Relaxed point defects in CdCa3Sr2O6 (Fddd)

Each is one defect in a periodic cell, named by the atoms that it adds and removes. Nearby atoms may have rearranged, and its site needn't be the most stable one. Unless it was free, the lattice is the bulk crystal's, which may come from another functional.

One interstitial H atom (Ca18Cd6HO36Sr12, charge -1), loosely relaxed in r2SCAN:
73
Lattice="0 -9.8619 0 0 -4.931 10.3758 -10.3774 -4.931 0" pbc="T T T"
Ca -4.371 -6.161 0.831
O -4.595 -3.915 0.844
O -0.54 -3.758 0.819
O -7.879 -13.478 0.895
Ca -7.764 -11.092 0.854
Sr -4.265 -11.146 0.945
O -7.668 -8.714 0.894
O -0.825 -8.735 0.896
O -4.357 -8.547 0.897
Sr -7.796 -6.165 0.872
Sr -0.822 -6.166 0.867
Ca -0.889 -1.315 0.884
H -2.545 -2.694 1.219
Cd -9.531 -13.555 2.581
Ca -6.095 -13.579 2.563
O -6.059 -11.201 2.594
O -9.498 -11.032 2.608
Ca -9.471 -8.652 2.561
Cd -6.042 -8.616 2.59
Ca -2.599 -8.543 2.591
O -9.524 -6.268 2.594
O -2.595 -6.159 2.585
O -6.096 -6.106 2.619
Cd -2.612 -3.783 2.636
O -2.672 -10.708 2.787
O -7.84 -13.65 4.285
O -4.275 -13.462 4.274
Sr -7.774 -11.097 4.3
Sr -0.888 -11.074 4.292
Ca -4.327 -11.047 4.331
O -7.74 -8.554 4.295
O -4.411 -8.642 4.316
O -0.808 -8.502 4.292
Ca -7.802 -6.167 4.316
Sr -4.345 -6.144 4.304
Ca -0.858 -6.145 4.328
O -0.917 -3.769 4.277
Ca -9.511 -13.556 6.026
Sr -6.031 -13.547 6.047
Ca -6.066 -8.618 6.043
O -9.487 -15.931 6.092
Ca -2.596 -13.55 6.06
O -9.562 -11.168 6.086
O -2.642 -11.169 6.126
O -6.015 -10.998 6.101
Sr -9.533 -8.615 6.055
Sr -2.597 -8.624 6.074
O -6.106 -6.237 6.099
O -2.558 -6.075 6.075
O -7.735 -13.465 7.717
O -7.824 -8.734 7.739
Cd -7.776 -16.021 7.758
O -4.311 -13.657 7.769
O -0.875 -13.444 7.772
Ca -7.782 -11.094 7.758
Cd -4.325 -11.066 7.793
Ca -0.873 -11.077 7.785
O -0.867 -8.712 7.773
O -4.315 -8.53 7.789
Ca -4.315 -6.164 7.793
Cd -0.861 -6.177 7.775
O -9.436 -16.131 9.427
Sr -9.436 -13.574 9.414
O -6.042 -11.203 9.428
O -9.551 -11.017 9.448
Sr -6.109 -8.616 9.439
O -2.543 -6.218 9.401
Ca -9.534 -18.509 9.499
O -6.077 -15.944 9.469
Ca -6.022 -13.576 9.502
Sr -2.591 -13.566 9.499
O -2.636 -11 9.485
Ca -2.586 -8.613 9.596

One interstitial H atom (Ca18Cd6HO36Sr12, atomic moments summing to 0.7 μB), loosely relaxed in r2SCAN:
73
Lattice="0 -9.8619 0 0 -4.931 10.3758 -10.3774 -4.931 0" pbc="T T T"
O -0.674 -3.557 0.661
O -4.42 -3.785 0.84
Ca -0.859 -1.146 0.845
O -7.866 -13.46 0.902
Ca -7.792 -11.075 0.852
Sr -4.317 -11.12 0.894
O -7.746 -8.696 0.903
O -0.826 -8.671 0.884
O -4.394 -8.533 0.895
Sr -7.793 -6.153 0.867
Sr -0.882 -6.165 0.897
Ca -4.35 -6.132 0.862
H -1.39 -3.571 1.376
Ca -6.117 -13.552 2.574
Cd -9.537 -13.537 2.592
O -6.073 -11.178 2.59
O -9.525 -10.962 2.583
O -2.624 -10.851 2.596
Ca -9.458 -8.611 2.62
Cd -6.054 -8.628 2.576
Ca -2.624 -8.596 2.593
O -9.529 -6.251 2.576
O -2.638 -6.292 2.62
O -6.084 -6.053 2.597
Cd -2.807 -3.772 2.789
O -7.855 -13.632 4.265
O -4.366 -13.475 4.335
Sr -7.8 -11.09 4.304
Ca -4.353 -11.065 4.321
Sr -0.905 -11.116 4.268
O -4.406 -8.698 4.288
O -7.753 -8.535 4.268
O -0.822 -8.53 4.27
Sr -4.38 -6.188 4.321
Ca -7.81 -6.148 4.321
Ca -0.883 -6.132 4.328
O -0.87 -3.781 4.38
Ca -9.535 -13.548 6.014
Ca -6.073 -8.618 6.045
Sr -2.602 -8.62 6.042
O -9.491 -15.923 6.086
Ca -2.599 -13.553 6.093
Sr -6.076 -13.547 6.068
O -9.569 -11.169 6.098
O -2.666 -11.166 6.094
O -6.026 -10.989 6.089
Sr -9.523 -8.612 6.087
O -6.125 -6.237 6.105
O -2.581 -6.072 6.097
O -7.765 -13.433 7.733
Cd -7.795 -16.027 7.762
O -4.339 -13.642 7.783
O -0.886 -13.441 7.796
Ca -7.789 -11.075 7.764
Cd -4.343 -11.089 7.776
Ca -0.882 -11.076 7.769
O -7.796 -8.708 7.769
O -0.889 -8.709 7.761
O -4.328 -8.514 7.764
Cd -0.874 -6.16 7.778
Ca -4.34 -6.146 7.788
Sr -9.431 -13.558 9.377
O -6.026 -11.17 9.445
Ca -2.647 -8.617 9.445
Ca -9.522 -18.465 9.491
O -9.484 -16.089 9.455
O -6.117 -15.925 9.455
Ca -6.047 -13.55 9.513
Sr -2.624 -13.541 9.493
O -9.559 -10.979 9.451
O -2.642 -10.987 9.474
Sr -6.088 -8.61 9.468
O -2.555 -6.234 9.469

One interstitial H atom (Ca36Cd12HO72Sr24, charge +1), relaxed in r2SCAN:
145
Lattice="-6.9183 -4.931 10.3758 6.9183 -4.931 10.3758 3.4591 9.8619 10.3758" pbc="T T T"
Cd 0.88 0.871 2.58
Sr -0.886 -1.271 4.321
Ca 2.621 -1.264 4.351
Ca 0.868 1.24 6.044
O -2.632 -1.31 6.097
O 0.906 -1.148 6.088
O 0.819 3.629 6.073
O -0.87 -3.597 7.791
Ca -0.86 -1.231 7.785
Cd 2.588 -1.236 7.784
O -0.865 1.147 7.771
O 2.595 1.333 7.772
Ca 2.589 3.703 7.788
O 2.596 6.069 7.781
Sr -2.59 -3.709 9.492
Ca 0.865 -3.696 9.515
Sr 4.324 -3.703 9.489
O 0.906 -1.311 9.468
O -2.637 -1.148 9.468
O 4.281 -1.147 9.467
Sr 0.864 1.236 9.483
Ca 4.317 1.248 9.499
O 4.363 3.617 9.46
O 0.825 3.781 9.461
Ca -4.265 -1.211 11.172
Ca 2.58 -1.231 11.242
Sr 5.992 -1.202 11.202
Ca -0.865 3.7 11.242
Ca 2.57 8.598 11.217
O -0.827 -3.776 11.288
O 6.124 -3.769 11.312
O -4.398 -3.61 11.318
O 2.563 -3.609 11.289
Sr -0.858 -1.23 11.267
O 2.638 1.149 11.28
O -0.909 1.316 11.279
Sr 2.591 3.696 11.264
O 2.55 6.24 11.284
O -2.604 -6.067 12.977
O 4.336 -6.058 12.969
Ca -2.595 -3.697 12.969
Cd 0.867 -3.701 12.97
Ca 4.333 -3.688 12.972
O -2.616 -1.324 12.959
O 4.347 -1.314 12.982
O 0.864 -1.133 12.969
Cd -2.589 1.248 12.965
Ca 0.863 1.242 12.968
Cd 4.315 1.25 12.973
O 0.863 3.607 12.969
O 4.326 3.783 12.969
Ca 4.323 6.139 12.97
Cd 0.859 6.152 12.969
O 4.326 8.484 12.969
H 7.663 -1.957 13.084
O -4.389 -3.771 14.627
O 6.149 -3.585 14.606
Sr -0.862 -6.164 14.672
Ca 2.593 -6.162 14.696
O 2.56 -3.776 14.656
O -0.827 -3.612 14.653
Sr -4.26 -1.202 14.732
Ca -0.853 -1.231 14.696
Sr 2.582 -1.23 14.672
O -0.911 1.15 14.653
O 6.017 1.161 14.656
O 2.634 1.316 14.657
Sr -0.864 3.702 14.677
Ca 2.587 3.698 14.703
Sr 6.047 3.712 14.691
O 2.555 6.079 14.656
O 6.095 6.243 14.661
Ca 5.97 -1.184 14.793
Sr -2.591 -3.704 16.449
Ca 0.866 -3.696 16.426
Sr 4.323 -3.707 16.446
Ca -2.586 1.247 16.437
Ca 4.306 1.258 16.445
Ca 0.861 6.161 16.435
O -2.635 -6.244 16.476
O 0.906 -6.079 16.476
O 0.821 -1.313 16.47
O -2.553 -1.149 16.468
O 4.36 -1.146 16.473
Sr 0.862 1.24 16.452
Sr 7.785 1.251 16.459
O -2.634 3.62 16.477
O 4.281 3.623 16.479
O 0.903 3.785 16.478
O 7.827 3.786 16.478
Sr 4.321 6.161 16.463
Ca -0.859 -6.163 18.149
Cd 2.592 -6.162 18.145
O -0.861 -8.529 18.168
O -0.87 -3.794 18.153
O 2.604 -3.605 18.151
Cd -0.862 -1.228 18.155
Ca 2.593 -1.228 18.153
Cd 6.056 -1.224 18.175
O 2.593 1.14 18.158
O -0.867 1.33 18.157
O 6.049 1.325 18.158
Ca -0.867 3.701 18.158
Cd 2.593 3.701 18.162
Ca 6.051 3.7 18.165
O -0.864 6.079 18.168
O 6.058 6.074 18.165
O 4.364 -1.312 19.84
O 0.825 -1.151 19.839
O 0.907 3.617 19.844
O 7.826 3.618 19.847
O 4.284 3.785 19.847
Ca 0.864 -8.627 19.892
O 0.907 -6.237 19.865
Sr 0.865 -3.687 19.853
Ca 4.334 -3.682 19.879
Sr -2.595 1.23 19.863
Ca 0.87 1.227 19.878
Sr 4.322 1.239 19.869
Ca 7.775 1.23 19.887
O -2.637 3.781 19.854
Ca -0.87 -1.225 21.604
Sr 2.601 -1.217 21.631
Sr -0.837 3.652 21.616
Ca 2.601 3.7 21.62
Sr 6.053 3.7 21.646
O 2.619 -3.783 21.668
O -0.893 -3.618 21.667
O -0.823 1.143 21.662
O 6.094 1.152 21.664
O 2.55 1.319 21.664
O 0.86 -5.931 23.348
Ca 0.861 -3.599 23.348
O 0.864 -1.309 23.347
O 4.321 -1.14 23.347
Ca 4.326 1.234 23.348
O 4.325 3.609 23.348
Cd 0.871 1.226 23.351
O 2.625 -3.616 25.021
O 2.556 1.154 25.035
O 6.097 1.319 25.032
Ca 2.603 -1.22 25.085
Ca 0.872 1.229 26.811
Sr 4.327 1.235 26.83
Cd 2.599 -1.231 28.534

One interstitial H atom (Ca18Cd6HO36Sr12, charge +1), relaxed in HSE06:
73
Lattice="0 -9.8619 0 0 -4.931 10.3758 -10.3774 -4.931 0" pbc="T T T"
Ca -7.726 -11.083 0.786
Sr -0.936 -6.14 0.825
Ca -0.903 -1.255 0.828
O -7.863 -13.482 0.937
Sr -4.323 -11.093 0.896
O -7.762 -8.726 0.917
O -0.803 -8.702 0.93
O -4.372 -8.542 0.907
Sr -7.76 -6.204 0.858
Ca -4.338 -6.162 0.864
O -4.292 -3.777 0.907
O -0.906 -3.624 0.916
Cd -9.502 -13.921 2.573
Ca -6.071 -13.553 2.591
O -6.077 -11.175 2.586
O -2.589 -10.992 2.593
O -9.524 -10.866 2.598
Ca -9.523 -8.555 2.596
Cd -6.047 -8.638 2.591
Ca -2.587 -8.618 2.59
O -9.52 -6.288 2.592
O -2.582 -6.239 2.603
O -6.072 -6.066 2.59
Cd -2.617 -3.706 2.593
H -9.664 -11.81 2.74
O -7.854 -13.634 4.248
O -0.773 -8.511 4.22
O -4.293 -13.472 4.276
Ca -4.32 -11.09 4.319
Sr -0.901 -11.112 4.323
O -4.366 -8.705 4.277
O -7.753 -8.556 4.273
Sr -4.345 -6.161 4.288
O -0.911 -3.77 4.278
Sr -7.721 -11.072 4.356
Ca -7.76 -6.187 4.357
Ca -0.961 -6.112 4.428
Ca -9.518 -13.549 6.032
O -9.478 -15.939 6.089
Sr -6.06 -13.561 6.076
Ca -2.622 -13.541 6.069
O -9.567 -11.162 6.078
O -2.645 -11.166 6.1
O -6.014 -11.008 6.097
Sr -9.519 -8.621 6.092
Ca -6.045 -8.62 6.066
Sr -2.602 -8.631 6.074
O -6.104 -6.241 6.097
O -2.57 -6.076 6.102
Cd -7.794 -16.025 7.771
O -4.333 -13.647 7.781
O -7.788 -13.461 7.773
O -0.878 -13.461 7.785
Ca -7.793 -11.092 7.787
Cd -4.333 -11.09 7.782
Ca -0.865 -11.087 7.774
O -7.785 -8.717 7.786
O -0.875 -8.712 7.77
O -4.326 -8.532 7.778
Ca -4.332 -6.16 7.781
Cd -0.865 -6.158 7.793
Ca -9.52 -18.485 9.52
O -9.475 -16.099 9.48
O -6.101 -15.941 9.463
Sr -9.52 -13.558 9.468
Ca -6.047 -13.551 9.492
Sr -2.604 -13.561 9.484
O -6.014 -11.169 9.463
O -9.563 -11.012 9.47
O -2.645 -11.008 9.463
Sr -6.056 -8.63 9.482
Ca -2.614 -8.62 9.498
O -2.558 -6.24 9.463

One interstitial H atom (Ca18Cd6HO36Sr12, charge -1), relaxed in HSE06:
73
Lattice="0 -9.8619 0 0 -4.931 10.3758 -10.3774 -4.931 0" pbc="T T T"
Ca -7.761 -11.095 0.848
Ca -4.368 -6.156 0.829
O -4.591 -3.911 0.842
O -0.549 -3.758 0.815
O -7.877 -13.482 0.899
O -7.671 -8.715 0.899
O -0.823 -8.726 0.895
O -4.357 -8.543 0.897
Sr -7.796 -6.168 0.872
Sr -0.825 -6.159 0.872
Ca -0.887 -1.31 0.881
Sr -4.272 -11.143 0.952
H -2.554 -2.701 1.245
Cd -9.531 -13.554 2.58
Ca -6.089 -13.576 2.558
O -6.06 -11.193 2.594
O -9.497 -11.031 2.605
Ca -9.48 -8.648 2.556
Cd -6.04 -8.614 2.587
Ca -2.599 -8.551 2.594
O -9.524 -6.262 2.591
O -2.596 -6.162 2.591
O -6.096 -6.106 2.615
Cd -2.615 -3.791 2.652
O -2.666 -10.713 2.783
O -7.832 -13.646 4.279
O -4.28 -13.468 4.278
Sr -7.775 -11.095 4.293
Sr -0.887 -11.076 4.287
Ca -4.321 -11.048 4.328
O -7.747 -8.555 4.288
O -4.413 -8.64 4.315
O -0.805 -8.504 4.291
Ca -7.803 -6.166 4.314
Sr -4.348 -6.148 4.302
Ca -0.853 -6.148 4.333
O -0.916 -3.77 4.28
Ca -9.509 -13.556 6.023
Ca -6.068 -8.618 6.037
O -9.485 -15.934 6.089
Sr -6.032 -13.548 6.056
Ca -2.597 -13.548 6.063
O -9.558 -11.166 6.089
O -2.638 -11.166 6.129
O -6.015 -11 6.097
Sr -9.532 -8.615 6.061
Sr -2.598 -8.62 6.079
O -6.107 -6.236 6.099
O -2.56 -6.075 6.075
O -7.739 -13.468 7.72
O -7.818 -8.733 7.74
Cd -7.779 -16.022 7.758
O -4.312 -13.657 7.773
O -0.874 -13.447 7.775
Ca -7.778 -11.094 7.76
Cd -4.325 -11.065 7.79
Ca -0.869 -11.078 7.784
O -0.864 -8.711 7.768
O -4.32 -8.536 7.781
Ca -4.315 -6.168 7.791
Cd -0.862 -6.182 7.777
O -9.438 -16.129 9.426
Sr -9.444 -13.572 9.418
O -6.038 -11.203 9.426
O -9.548 -11.014 9.443
Sr -6.1 -8.615 9.443
O -2.547 -6.217 9.4
Ca -9.531 -18.508 9.501
O -6.077 -15.944 9.463
Ca -6.024 -13.575 9.507
Sr -2.59 -13.565 9.495
O -2.633 -11.001 9.479
Ca -2.589 -8.615 9.595

One interstitial H atom (Ca18Cd6HO36Sr12, atomic moments summing to 0.7 μB), relaxed in HSE06:
73
Lattice="0 -9.8619 0 0 -4.931 10.3758 -10.3774 -4.931 0" pbc="T T T"
O -0.677 -3.557 0.67
Ca -7.793 -11.075 0.847
O -4.421 -3.78 0.842
Ca -0.857 -1.13 0.838
O -7.867 -13.462 0.906
Sr -4.32 -11.114 0.904
O -7.742 -8.696 0.9
O -0.826 -8.667 0.885
O -4.393 -8.532 0.895
Sr -7.798 -6.155 0.87
Sr -0.881 -6.18 0.895
Ca -4.351 -6.132 0.858
H -1.384 -3.573 1.372
Ca -6.12 -13.55 2.572
Cd -9.538 -13.54 2.593
O -6.076 -11.174 2.592
O -9.529 -10.964 2.582
O -2.623 -10.859 2.601
Ca -9.444 -8.615 2.624
Cd -6.053 -8.625 2.576
Ca -2.626 -8.599 2.597
O -9.536 -6.254 2.575
O -2.636 -6.294 2.616
O -6.086 -6.056 2.595
Cd -2.817 -3.772 2.795
O -7.853 -13.627 4.262
O -4.368 -13.476 4.336
Sr -7.802 -11.087 4.298
Ca -4.354 -11.061 4.327
Sr -0.903 -11.115 4.271
O -4.408 -8.694 4.291
O -7.752 -8.535 4.269
O -0.821 -8.533 4.27
Sr -4.377 -6.19 4.316
Ca -7.811 -6.146 4.322
Ca -0.887 -6.133 4.331
O -0.864 -3.779 4.38
Ca -9.533 -13.547 6.009
Ca -6.075 -8.62 6.044
Sr -2.604 -8.618 6.048
O -9.489 -15.924 6.09
Ca -2.596 -13.553 6.091
Sr -6.071 -13.549 6.074
O -9.568 -11.167 6.097
O -2.661 -11.163 6.1
O -6.032 -10.991 6.089
Sr -9.523 -8.611 6.094
O -6.123 -6.237 6.102
O -2.582 -6.073 6.102
O -7.765 -13.436 7.735
Cd -7.789 -16.032 7.762
O -4.335 -13.64 7.785
O -0.885 -13.444 7.798
Ca -7.789 -11.072 7.761
Cd -4.346 -11.089 7.773
Ca -0.878 -11.076 7.771
O -7.796 -8.706 7.769
O -0.887 -8.707 7.759
O -4.335 -8.517 7.764
Cd -0.873 -6.161 7.776
Ca -4.343 -6.147 7.782
Sr -9.435 -13.561 9.376
O -6.028 -11.168 9.442
O -9.559 -10.981 9.446
Ca -2.653 -8.62 9.432
Ca -9.52 -18.465 9.493
O -9.482 -16.088 9.451
O -6.113 -15.925 9.454
Ca -6.042 -13.548 9.512
Sr -2.621 -13.539 9.49
O -2.64 -10.987 9.47
Sr -6.091 -8.609 9.465
O -2.558 -6.236 9.469
